Relaxed crystal structures

Mg2GeS4 (Fd-3m), relaxed in r2SCAN+rVV10:
{"group": "Fd-3m", "origin": 2, "cell": {"a": 10.274}, "sites": [["Ge", "8a", 0.125, 0.125, 0.125], ["Mg", "16d", 0.5, 0.5, 0.5], ["S", "32e", 0.2513, 0.2513, 0.2513]]}

Mg2GeS4 (Imma), relaxed in r2SCAN+rVV10:
{"group": "Imma", "cell": {"a": 7.366, "b": 7.371, "c": 10.309}, "sites": [["Mg", "4e", 0, 0.25, 0.8586], ["Mg", "4c", 0.25, 0.25, 0.25], ["Ge", "4b", 0, 0, 0.5], ["S", "8h", 0, 0.983, 0.7271], ["S", "8i", 0.2715, 0.25, 0.0018]]}
